Relaxed structures from a DFT study of an O vacancy holding one H in amorphous InGaZnO4

They can include metastable forms and reference structures, such as a clean host or a free molecule. Learned potentials proposed many of the starting structures, and made any amorphous part.

A periodic cell (Ga24HIn24O95Zn24, charge -1), relaxed in r2SCAN:
168
Lattice="12.9318 0 0 0 12.9318 0 0 0 12.9318" pbc="T T T"
O 11.136 1.638 0.14
Zn 2.656 9.7 0.113
In 7.775 3.519 0.173
O 4.386 8.74 0.195
O 0.201 6.166 0.32
Zn 11.185 6.05 0.401
In 6.379 7.143 0.376
O 1.859 11.589 0.438
O 7.933 1.422 0.523
O 2.417 1.402 0.63
O 0.947 9.019 0.625
O 7.783 5.565 0.714
O 5.043 1.017 0.847
Ga 1.523 2.997 0.84
Ga 3.245 5.463 0.793
In 5.543 10.223 1.084
O 4.934 5.822 1.323
Ga 0.23 10.71 1.273
Ga 0.63 7.507 1.544
Ga 8.616 11.578 1.457
In 11.063 3.263 1.551
Zn 10.416 8.601 1.707
O 6.778 11.847 1.776
Zn 2.665 12.736 1.793
O 6.647 8.609 1.897
O 0.1 2.721 1.994
O 8.973 3.351 2.025
O 2.411 4.199 1.988
O 9.263 10.039 2.131
O 10.883 5.332 2.247
O 4.107 11.332 2.335
O 2.028 6.63 2.389
In 8.765 5.453 2.549
O 9.474 12.74 2.623
O 12.187 8.069 2.683
In 8.404 1.512 2.806
In 5.3 0.174 2.905
Zn 5.364 5.372 3.083
O 9.367 7.441 3.08
O 6.433 1.886 3.217
O 3.114 0.785 3.383
Ga 1.503 4.954 3.427
In 7.942 8.968 3.49
Zn 12.756 9.96 3.635
O 2.526 9.1 3.703
Ga 0.035 2.299 3.812
O 11.164 2.69 3.838
O 7.154 5.043 3.841
Ga 2.979 7.396 3.82
Zn 3.279 2.638 3.933
In 11.204 6.618 3.93
Ga 3.727 10.443 3.938
H 11.121 10.199 4.049
Zn 10.061 11.423 3.956
O 4.746 6.966 4.067
O 4.573 3.96 4.271
O 1.497 3.287 4.352
O 12.875 5.442 4.375
O 5.401 9.762 4.359
O 0.321 0.658 4.574
O 8.365 10.515 4.85
In 6.462 3.167 4.858
O 2.414 5.89 4.89
O 5.552 12.581 4.948
Ga 2.069 0.224 4.998
O 8.548 2.257 5.009
O 9.531 5.16 4.956
Ga 10.073 3.322 5.144
O 2.818 11.494 5.147
O 7.318 7.63 5.247
Ga 5.491 8.213 5.367
O 0.289 9.61 5.525
Ga 7.706 5.791 5.565
Zn 6.568 11.036 5.559
Zn 4.277 5.556 5.73
O 10.439 12.387 5.654
O 3.117 1.5 5.887
O 11.263 7.234 5.929
Ga 0.908 5.477 6.002
Zn 12.15 0.009 6.222
O 6.245 4.846 6.327
Zn 1.627 10.653 6.467
Zn 8.151 1.2 6.638
O 4.438 7.378 6.622
Ga 12.642 8.278 6.598
Ga 9.387 11.215 6.648
In 4.865 0.559 6.658
O 6.326 2.118 6.726
O 10.596 3.535 6.875
O 0.661 3.91 6.922
O 6.093 9.497 6.925
O 7.746 12.192 6.887
O 1.023 12.555 6.917
In 10.453 5.666 7.059
O 0.834 6.847 7.186
O 9.623 9.443 7.189
In 2.364 2.787 7.314
O 3.495 4.576 7.281
O 8.473 6.224 7.3
In 7.897 8.405 7.263
In 5.373 3.731 7.978
O 2.538 9.952 7.973
O 11.832 1.061 8.137
In 4.298 8.853 8.073
O 4.161 1.977 8.341
In 12.168 3.252 8.346
O 10.156 11.64 8.349
O 12.406 8.76 8.361
O 5.166 12.412 8.417
O 8.595 1.186 8.66
O 11.564 5.324 8.738
Zn 2.916 5.766 8.77
Zn 10.803 9.812 8.799
In 7.192 12.332 8.927
In 0.783 0.103 8.958
Ga 10.311 0.405 8.998
Zn 12.843 6.705 9.038
O 1.297 2.286 9.067
O 7.389 7.791 9.167
Zn 7.869 5.914 9.256
O 3.117 7.535 9.313
O 6.75 4.227 9.516
In 1.244 9.433 9.543
Ga 4.448 0.744 9.73
O 0.103 11.209 9.749
O 4.041 4.408 9.842
Zn 7.566 2.356 9.972
O 5.149 9.346 9.996
O 7.745 10.713 10.001
O 1.305 5.324 10.093
O 2.981 12.434 10.071
O 11.299 2.969 10.249
Ga 6.941 9.098 10.386
O 6.328 0.817 10.464
O 9.303 5.869 10.551
O 10.298 9.341 10.637
In 2.273 3.464 10.667
Zn 4.122 10.899 10.707
O 0.219 7.825 10.753
O 10.34 12.848 10.792
Ga 10.102 4.26 10.954
Ga 5.464 4.69 10.96
O 0.242 0.635 11.11
O 2.648 9.649 11.098
Zn 9.349 10.957 11.114
O 3.619 1.731 11.159
In 3.977 7.854 11.192
O 8.75 2.994 11.311
Zn 12.057 11.908 11.31
O 5.58 6.437 11.426
Zn 9.297 7.674 11.423
Ga 1.049 6.399 11.619
Ga 12.194 2.165 11.674
In 2.143 0.169 11.883
Zn 11.883 8.969 11.855
O 7.556 8.439 11.984
O 0.703 3.229 12.118
O 5.866 3.387 12.204
O 5.266 11.385 12.212
Zn 9.52 0.899 12.347
O 2.704 6.611 12.376
In 6.537 0.048 12.594
O 3.23 3.88 12.627
O 10.773 4.36 12.644
O 8.567 11.933 12.594
Ga 4.333 2.371 12.798
O 11.933 10.722 12.776
O 10.627 7.807 12.91

A periodic cell (Ga24HIn24O95Zn24, charge -1), relaxed in HSE06:
168
Lattice="12.9318 0 0 0 12.9318 0 0 0 12.9318" pbc="T T T"
O 11.13 1.655 0.126
Zn 2.658 9.699 0.094
In 7.764 3.511 0.175
O 4.396 8.746 0.183
O 0.208 6.203 0.308
Zn 11.206 6.052 0.416
In 6.379 7.134 0.375
O 1.872 11.602 0.415
O 7.918 1.422 0.525
O 2.411 1.406 0.611
O 0.968 9.028 0.648
O 7.767 5.545 0.727
O 5.031 1.008 0.847
Ga 1.515 2.993 0.839
Ga 3.257 5.45 0.773
In 5.544 10.21 1.103
O 4.928 5.83 1.328
Ga 0.249 10.721 1.263
In 11.058 3.265 1.546
Ga 8.6 11.576 1.468
Ga 0.635 7.52 1.554
Zn 10.416 8.604 1.708
O 6.769 11.84 1.791
Zn 2.708 12.746 1.763
O 6.646 8.599 1.897
O 0.084 2.698 1.977
O 8.976 3.342 2.016
O 2.37 4.231 1.961
O 9.24 10.03 2.116
O 10.875 5.324 2.255
O 2.005 6.646 2.425
O 4.112 11.326 2.35
In 8.767 5.446 2.542
O 9.454 12.744 2.624
O 12.177 8.063 2.677
In 8.404 1.517 2.803
In 5.311 0.159 2.92
Zn 5.368 5.385 3.089
O 9.362 7.427 3.076
O 6.445 1.858 3.239
O 3.136 0.798 3.374
Ga 1.492 4.972 3.425
In 7.948 8.952 3.482
Zn 12.757 9.976 3.647
Ga 0.029 2.295 3.794
O 11.165 2.693 3.836
O 7.164 5.038 3.834
Ga 2.971 7.393 3.844
O 2.528 9.095 3.754
Zn 3.273 2.653 3.944
In 11.204 6.624 3.923
H 11.095 10.171 4.003
Ga 3.718 10.446 3.955
Zn 10.037 11.415 3.955
O 4.735 6.962 4.079
O 1.484 3.292 4.32
O 4.588 3.955 4.264
O 12.87 5.451 4.383
O 5.382 9.758 4.374
O 0.336 0.663 4.565
In 6.47 3.173 4.846
O 8.352 10.493 4.835
O 2.41 5.877 4.9
Ga 2.087 0.241 4.958
O 8.553 2.264 5.01
O 9.529 5.162 4.953
O 5.535 12.568 4.96
Ga 10.074 3.331 5.136
O 2.797 11.509 5.142
O 7.312 7.624 5.245
Ga 5.489 8.21 5.37
O 0.268 9.639 5.541
Ga 7.711 5.789 5.558
Zn 6.566 11.023 5.559
O 10.442 12.359 5.65
Zn 4.279 5.554 5.737
O 3.103 1.501 5.897
O 11.261 7.246 5.914
Ga 0.903 5.475 6.005
Zn 12.155 12.918 6.192
O 6.263 4.832 6.32
Zn 1.623 10.676 6.482
In 4.858 0.571 6.65
Zn 8.132 1.196 6.634
O 4.446 7.376 6.624
Ga 12.638 8.29 6.595
O 6.315 2.119 6.701
Ga 9.39 11.212 6.659
O 10.614 3.561 6.856
O 0.684 3.911 6.933
O 6.09 9.48 6.931
O 7.757 12.184 6.89
O 0.992 12.558 6.946
In 10.455 5.683 7.038
O 0.822 6.859 7.166
O 9.591 9.444 7.198
In 2.376 2.786 7.335
O 3.52 4.557 7.288
O 8.481 6.225 7.29
In 7.884 8.394 7.256
In 5.385 3.72 7.964
O 2.533 9.912 7.966
In 4.295 8.834 8.079
O 11.797 1.094 8.155
O 4.174 1.977 8.339
In 12.158 3.28 8.337
O 10.182 11.637 8.342
O 12.413 8.781 8.356
O 5.178 12.436 8.393
O 8.575 1.169 8.668
O 11.58 5.348 8.695
Zn 2.941 5.743 8.792
Zn 10.781 9.789 8.798
In 0.705 0.146 8.948
In 7.177 12.326 8.92
Ga 10.29 0.397 9
Zn 12.859 6.721 9.027
O 1.298 2.287 9.067
Zn 7.879 5.909 9.248
O 7.407 7.791 9.161
O 3.174 7.505 9.319
O 6.737 4.218 9.505
In 1.245 9.47 9.546
Ga 4.454 0.743 9.732
O 0.142 11.246 9.771
O 4.034 4.386 9.854
Zn 7.556 2.344 9.993
O 5.16 9.334 9.989
O 7.732 10.719 9.997
O 1.315 5.332 10.106
O 3.055 12.413 10.126
O 11.311 3.01 10.25
Ga 6.947 9.091 10.378
O 6.319 0.8 10.476
O 9.313 5.862 10.542
O 10.287 9.347 10.64
In 2.269 3.468 10.678
O 0.235 7.846 10.741
Zn 4.155 10.876 10.746
O 10.334 12.841 10.791
Ga 10.094 4.261 10.975
Ga 5.459 4.676 10.956
O 0.242 0.658 11.11
O 3.606 1.745 11.148
O 2.661 9.623 11.084
Zn 9.33 10.965 11.114
In 3.993 7.846 11.195
O 8.739 3.007 11.32
Zn 12.06 11.925 11.318
O 5.575 6.416 11.44
Zn 9.296 7.668 11.425
Ga 1.063 6.426 11.614
Ga 12.193 2.189 11.669
In 2.138 0.178 11.864
Zn 11.869 8.968 11.852
O 7.547 8.416 11.972
O 0.707 3.236 12.12
O 5.867 3.379 12.202
O 5.311 11.358 12.244
Zn 9.522 0.879 12.37
O 2.713 6.613 12.378
In 6.531 0.041 12.613
O 3.242 3.872 12.63
O 8.566 11.941 12.61
O 10.78 4.366 12.654
Ga 4.331 2.359 12.783
O 11.955 10.723 12.769
O 10.623 7.802 12.909

A periodic cell (Ga24HIn24O95Zn24, charge +1), relaxed in r2SCAN:
168
Lattice="12.9318 0 0 0 12.9318 0 0 0 12.9318" pbc="T T T"
O 11.119 1.612 0.147
In 7.758 3.455 0.199
O 4.525 8.637 0.187
O 1.987 11.813 0.272
Zn 11.072 6.046 0.412
O 0.052 6.437 0.408
In 6.313 7.177 0.403
O 7.959 1.353 0.545
O 2.596 1.609 0.689
Ga 3.281 5.425 0.693
O 5.104 0.976 0.755
O 7.584 5.493 0.799
Ga 1.418 2.987 0.942
In 5.59 10.242 1.051
O 1.518 9.016 1.153
Ga 8.601 11.572 1.428
In 11.033 3.232 1.564
O 4.651 6.222 1.56
Ga 0.525 7.624 1.748
Zn 3.321 8.31 1.65
Zn 10.225 8.454 1.665
O 2.12 4.476 1.791
O 6.81 11.838 1.817
Zn 2.66 12.678 1.775
O 0.027 2.542 2.006
O 8.949 3.318 2.042
O 6.573 8.604 2.001
O 9.231 10.006 2.134
O 10.804 5.312 2.258
O 4.198 11.356 2.322
In 8.679 5.411 2.569
O 9.547 12.666 2.602
O 11.974 8.117 2.738
In 5.283 0.248 2.757
In 8.458 1.435 2.807
O 1.851 6.89 2.832
O 9.266 7.396 3.122
O 6.485 1.848 3.209
Zn 5.313 5.573 3.187
O 3.051 0.721 3.332
O 3.264 9.023 3.427
Ga 1.463 5.118 3.452
Zn 10.291 11.067 3.541
In 7.856 8.929 3.597
Ga 0.04 2.321 3.851
Zn 3.26 2.573 3.9
O 11.161 2.683 3.877
O 7.078 5.069 3.884
In 11.098 6.534 3.996
Zn 12.236 9.716 4.026
Ga 4.056 10.597 4.022
O 4.561 3.921 4.093
O 1.524 3.363 4.198
O 12.783 5.381 4.446
Ga 2.847 7.577 4.498
O 5.743 9.85 4.54
O 0.378 0.696 4.641
O 4.678 6.829 4.585
In 6.439 3.158 4.811
O 8.631 10.605 4.769
O 5.364 12.493 4.804
Ga 2.147 0.208 5.046
O 8.54 2.224 4.995
O 9.452 5.127 5.01
O 2.319 5.823 5.089
O 2.724 11.387 5.083
Zn 6.892 11.413 5.121
Ga 10.045 3.309 5.158
H 11.36 11.514 5.215
O 7.31 7.647 5.341
O 0.546 8.975 5.357
Ga 5.402 8.291 5.508
Zn 4.144 5.163 5.639
Ga 7.592 5.795 5.613
O 3.305 1.58 5.714
O 10.948 12.054 5.933
O 11.166 7.124 6.017
Ga 0.816 5.219 6.068
O 3.454 8.549 6.06
Zn 1.981 10.006 6.211
O 6.106 4.819 6.349
Zn 12.407 0.356 6.386
In 4.904 0.53 6.612
Ga 9.368 11.146 6.569
Zn 8.152 1.362 6.721
O 6.297 2.122 6.687
Ga 12.653 7.992 6.668
O 7.79 12.277 6.704
O 0.525 3.582 6.813
O 10.488 3.435 6.926
O 1.386 0.338 7.037
In 10.329 5.556 7.136
O 9.511 9.386 7.163
In 2.255 2.48 7.311
O 3.326 4.44 7.272
O 0.759 6.546 7.348
O 5.848 8.748 7.263
O 8.346 6.115 7.393
In 7.871 8.253 7.456
In 5.248 3.68 8.009
O 2.323 10.137 8.096
O 11.802 0.994 8.178
In 4.014 8.945 8.171
O 4.121 1.868 8.318
O 12.308 8.712 8.308
O 5.213 12.345 8.33
In 12.116 3.164 8.39
O 9.825 11.617 8.388
O 8.571 1.2 8.674
Zn 2.756 5.726 8.716
Zn 10.702 9.794 8.724
O 11.453 5.196 8.812
In 7.256 12.306 8.817
In 0.909 0.07 9.046
Ga 10.273 0.353 9.007
O 1.249 2.322 9.188
Zn 12.76 6.521 9.163
O 3.012 7.499 9.313
Zn 7.756 5.785 9.351
O 6.646 4.152 9.545
O 7.548 7.755 9.455
In 0.997 9.454 9.537
O 12.841 11.252 9.539
Ga 4.472 0.648 9.695
O 3.985 4.434 9.771
Zn 7.495 2.355 10.025
O 7.572 10.682 9.971
O 4.937 9.333 10.112
O 2.97 12.427 10.123
O 1.237 5.335 10.229
O 11.271 2.87 10.283
O 6.32 0.75 10.416
Ga 6.751 9.118 10.466
O 10.134 9.304 10.534
O 9.222 5.755 10.603
In 2.267 3.497 10.659
O 0.104 7.766 10.729
O 10.318 12.776 10.795
Ga 10.1 4.188 10.974
Ga 5.32 4.633 11.027
Zn 3.925 10.869 10.97
Zn 9.211 10.922 11.02
O 0.22 0.572 11.146
O 3.664 1.772 11.113
In 3.834 7.845 11.249
O 2.328 9.66 11.246
Zn 12.005 11.848 11.234
Zn 9.038 7.633 11.282
O 8.76 2.904 11.352
O 5.423 6.377 11.518
Ga 12.201 2.128 11.701
Ga 0.945 6.43 11.726
Zn 11.595 8.761 11.707
In 2.164 0.44 11.885
O 7.418 8.519 12.073
O 0.759 3.151 12.155
O 5.92 3.295 12.162
O 5.322 11.329 12.201
Zn 9.514 0.914 12.303
O 12.449 10.366 12.353
In 6.579 0.018 12.506
O 3.485 4.02 12.475
O 2.583 6.704 12.495
O 10.868 4.329 12.632
O 8.55 11.872 12.56
Ga 1.297 10.184 12.738
Ga 4.349 2.362 12.791
O 10.365 7.738 12.841

A periodic cell (Ga24HIn24O95Zn24, charge +1), relaxed in HSE06:
168
Lattice="12.9318 0 0 0 12.9318 0 0 0 12.9318" pbc="T T T"
O 11.111 1.625 0.139
In 7.746 3.458 0.198
O 4.537 8.636 0.192
O 1.985 11.807 0.268
Zn 11.105 6.045 0.428
O 0.072 6.461 0.391
In 6.312 7.176 0.408
O 7.937 1.363 0.538
O 2.571 1.593 0.689
Ga 3.278 5.42 0.7
O 5.096 0.99 0.778
O 7.583 5.491 0.804
Ga 1.424 2.997 0.937
O 1.516 9.013 1.145
In 5.577 10.249 1.058
Ga 8.578 11.575 1.43
In 11.029 3.233 1.562
O 4.657 6.205 1.557
Zn 3.313 8.309 1.64
Zn 10.231 8.467 1.668
O 2.107 4.485 1.803
Ga 0.53 7.625 1.752
O 6.792 11.842 1.811
Zn 2.658 12.686 1.773
O 0.021 2.55 1.991
O 8.949 3.317 2.028
O 6.585 8.622 1.988
O 9.223 10.015 2.125
O 10.799 5.31 2.267
O 4.194 11.359 2.332
In 8.683 5.411 2.559
O 9.517 12.685 2.588
O 11.977 8.11 2.736
In 5.275 0.245 2.774
In 8.442 1.449 2.791
O 1.838 6.886 2.846
O 9.263 7.392 3.114
O 6.486 1.831 3.23
Zn 5.313 5.553 3.188
O 3.056 0.721 3.343
O 3.264 9.008 3.424
Ga 1.45 5.113 3.464
Zn 10.279 11.096 3.528
In 7.866 8.925 3.585
Ga 0.032 2.302 3.828
Zn 3.243 2.575 3.926
O 11.161 2.682 3.865
O 7.09 5.056 3.871
In 11.098 6.54 3.989
Zn 12.246 9.737 4.013
Ga 4.034 10.585 4.019
O 4.572 3.903 4.104
O 1.5 3.354 4.193
O 12.779 5.395 4.459
Ga 2.857 7.557 4.491
O 5.717 9.853 4.539
O 0.377 0.691 4.641
O 4.679 6.816 4.583
In 6.449 3.155 4.809
O 8.613 10.594 4.761
O 5.368 12.511 4.819
Ga 2.142 0.207 5.048
O 8.544 2.228 4.995
O 9.454 5.128 4.998
Ga 10.045 3.312 5.141
O 2.32 5.809 5.093
O 2.721 11.387 5.087
Zn 6.872 11.396 5.136
H 11.355 11.509 5.232
O 7.3 7.64 5.322
O 0.52 9.012 5.376
Ga 5.391 8.291 5.492
Zn 4.155 5.154 5.64
Ga 7.6 5.79 5.594
O 3.288 1.571 5.735
O 10.933 12.053 5.929
O 11.154 7.138 6.002
O 3.451 8.531 6.049
Ga 0.809 5.246 6.077
Zn 1.992 9.992 6.217
O 6.132 4.801 6.34
Zn 12.4 0.347 6.395
In 4.901 0.54 6.611
Ga 9.357 11.137 6.565
Zn 8.14 1.34 6.71
O 6.294 2.118 6.677
Ga 12.623 8.024 6.671
O 7.787 12.26 6.715
O 10.515 3.455 6.896
O 0.56 3.624 6.861
O 1.368 0.352 7.05
In 10.34 5.565 7.111
O 5.837 8.739 7.242
O 9.465 9.383 7.161
In 2.264 2.491 7.326
O 3.372 4.431 7.286
O 0.737 6.589 7.329
O 8.362 6.115 7.371
In 7.847 8.233 7.428
In 5.271 3.664 8
O 2.339 10.078 8.105
O 11.783 1.014 8.184
In 4.021 8.902 8.172
O 4.13 1.873 8.32
O 12.299 8.772 8.298
O 5.221 12.372 8.324
In 12.103 3.177 8.381
O 9.836 11.604 8.378
O 8.564 1.174 8.675
Zn 10.65 9.762 8.723
O 11.466 5.209 8.77
Zn 2.818 5.682 8.758
In 7.242 12.302 8.819
Ga 10.27 0.331 9.005
In 0.91 0.119 9.055
Zn 12.802 6.496 9.15
O 1.263 2.327 9.196
Zn 7.782 5.787 9.332
O 3.104 7.445 9.322
O 7.525 7.75 9.416
O 6.651 4.15 9.534
In 0.979 9.493 9.534
O 12.889 11.303 9.553
Ga 4.473 0.658 9.7
O 3.996 4.385 9.8
Zn 7.505 2.339 10.027
O 7.561 10.688 9.97
O 4.948 9.328 10.11
O 2.984 12.436 10.131
O 1.265 5.337 10.237
O 11.283 2.908 10.288
O 6.312 0.749 10.43
Ga 6.762 9.104 10.447
O 10.119 9.301 10.547
O 9.236 5.756 10.594
In 2.264 3.488 10.685
O 0.121 7.77 10.7
O 10.319 12.764 10.794
Ga 10.093 4.191 10.996
Ga 5.35 4.63 11.011
Zn 3.933 10.86 10.962
Zn 9.196 10.93 11.021
O 3.655 1.765 11.128
O 0.231 0.601 11.16
O 2.328 9.649 11.236
Zn 12.028 11.869 11.238
Zn 9.051 7.621 11.307
In 3.861 7.841 11.254
O 8.746 2.924 11.357
O 5.424 6.361 11.534
Ga 12.2 2.148 11.704
Ga 0.971 6.457 11.714
Zn 11.601 8.758 11.693
In 2.168 0.427 11.888
O 7.413 8.485 12.05
O 0.75 3.17 12.161
O 5.903 3.315 12.184
O 5.309 11.339 12.223
Zn 9.513 0.892 12.325
O 12.464 10.362 12.33
In 6.556 0.024 12.525
O 3.439 3.989 12.517
O 2.604 6.704 12.494
O 10.86 4.333 12.648
O 8.537 11.888 12.567
Ga 1.306 10.179 12.729
Ga 4.339 2.36 12.797
O 10.387 7.735 12.85

A periodic cell (Ga24HIn24O95Zn24, charge +1), relaxed in r2SCAN:
168
Lattice="12.9318 0 0 0 12.9318 0 0 0 12.9318" pbc="T T T"
In 7.894 3.601 0.046
O 10.407 7.896 0.006
O 11.123 1.688 0.1
O 12.852 6.288 0.208
O 4.449 8.652 0.317
O 1.967 11.879 0.288
O 7.974 1.457 0.435
Zn 10.886 6.096 0.354
In 6.313 7.217 0.377
Ga 3.278 5.442 0.637
O 2.593 1.652 0.651
O 5.1 1.004 0.805
O 7.636 5.602 0.773
Ga 1.389 3.002 0.914
In 5.554 10.264 1.101
O 1.402 9.085 1.314
Ga 0.461 7.472 1.45
Ga 8.647 11.588 1.435
In 11.022 3.287 1.55
O 4.616 6.264 1.552
O 2.172 4.45 1.751
Zn 10.359 8.645 1.774
O 6.832 11.86 1.799
Zn 2.679 12.777 1.75
Zn 3.356 8.095 1.853
O 6.715 8.668 1.908
O 0.013 2.588 2.005
O 8.925 3.413 1.996
O 10.816 5.387 2.228
O 9.431 10.204 2.366
O 4.141 11.328 2.352
O 9.495 12.861 2.506
In 8.69 5.495 2.577
O 1.766 6.876 2.608
In 8.334 1.563 2.696
O 12.149 8.163 2.711
In 5.274 0.167 2.847
O 9.334 7.484 3.142
Zn 5.316 5.589 3.169
O 3.083 0.755 3.331
O 6.408 1.78 3.321
Ga 1.486 5.166 3.377
Zn 0.955 9.044 3.433
O 2.989 9.017 3.611
In 7.87 8.976 3.588
O 11.153 2.764 3.849
Ga 0.023 2.368 3.876
Zn 3.276 2.622 3.863
O 7.093 5.108 3.878
Zn 9.81 11.585 3.916
In 11.165 6.603 3.968
O 4.589 3.954 4.072
Ga 3.959 10.653 4.093
O 1.532 3.411 4.169
O 12.808 5.392 4.391
O 5.573 9.719 4.376
O 4.645 6.875 4.482
O 0.362 0.737 4.659
In 6.436 3.187 4.848
O 8.354 10.53 4.889
O 5.188 12.285 4.919
O 8.512 2.274 4.98
O 9.468 5.178 5.005
O 2.318 5.848 5.013
Ga 2.809 7.666 4.955
O 2.499 11.394 4.989
Ga 2.136 0.288 5.061
Ga 10.029 3.333 5.147
O 7.278 7.644 5.378
O 1.064 8.64 5.38
Ga 5.456 8.253 5.508
Zn 4.167 5.216 5.598
Ga 7.628 5.8 5.629
Zn 6.565 11.037 5.621
O 10.53 12.143 5.564
O 3.347 1.662 5.67
Ga 0.862 5.12 5.992
O 11.304 7.129 6
Zn 12.257 12.82 6.18
O 6.124 4.846 6.35
Zn 1.442 10.609 6.429
H 12.838 11.154 6.428
O 3.807 8.111 6.452
In 4.867 0.562 6.63
Ga 12.851 7.894 6.625
Ga 9.352 11.15 6.609
Zn 8.135 1.28 6.659
O 6.296 2.112 6.695
O 0.506 3.509 6.734
O 7.715 12.226 6.808
O 10.49 3.48 6.908
O 1.584 0.359 7.048
In 10.359 5.603 7.117
O 6.034 9.44 7.052
O 9.591 9.365 7.147
O 3.309 4.495 7.22
In 2.262 2.481 7.302
O 8.39 6.185 7.384
O 0.855 6.401 7.352
In 7.87 8.368 7.416
In 5.208 3.751 8.009
O 2.379 10.233 8.042
O 11.837 0.9 8.064
O 12.461 8.637 8.247
In 4.162 9.202 8.179
O 4.125 1.925 8.334
In 12.111 3.101 8.31
O 10.008 11.567 8.346
O 5.141 12.358 8.355
O 8.59 1.157 8.64
Zn 2.71 5.905 8.62
Zn 10.853 9.759 8.666
O 11.412 5.187 8.841
In 7.177 12.332 8.865
In 0.852 0.042 8.952
Ga 10.297 0.329 8.951
Zn 12.706 6.549 9.116
O 1.227 2.333 9.169
O 7.156 7.744 9.245
Zn 7.712 5.857 9.311
O 2.941 7.703 9.334
O 6.615 4.205 9.534
In 1.163 9.383 9.518
O 12.928 11.168 9.57
Ga 4.446 0.683 9.702
O 3.958 4.555 9.726
Zn 7.48 2.373 9.937
O 7.625 10.67 9.926
O 1.238 5.348 10.126
O 11.303 2.907 10.235
O 4.927 9.426 10.16
O 2.977 12.445 10.161
O 6.31 0.775 10.421
Ga 6.75 9.13 10.414
O 10.167 9.284 10.483
In 2.279 3.528 10.587
O 9.207 5.883 10.551
O 0.108 7.793 10.708
Ga 10.12 4.276 10.822
O 10.343 12.767 10.761
Ga 5.271 4.676 11.028
Zn 9.256 10.936 10.97
O 0.206 0.576 11.09
O 3.679 1.82 11.108
Zn 3.914 10.941 11.059
O 8.762 3.006 11.17
Zn 12.042 11.825 11.203
In 3.788 7.923 11.295
Zn 9.113 7.676 11.36
O 2.335 9.695 11.353
Ga 12.211 2.135 11.637
Ga 0.935 6.389 11.607
O 5.337 6.427 11.556
Zn 11.636 8.813 11.678
In 2.139 0.49 11.852
O 7.441 8.489 11.981
O 0.753 3.184 12.115
O 5.948 3.38 12.189
O 5.356 11.345 12.243
Zn 9.55 0.885 12.292
O 3.517 4.068 12.397
O 12.438 10.401 12.421
O 2.49 6.752 12.516
In 6.584 0.057 12.55
O 10.57 4.385 12.621
O 8.598 11.868 12.565
Ga 4.387 2.397 12.789
Ga 1.288 10.235 12.818
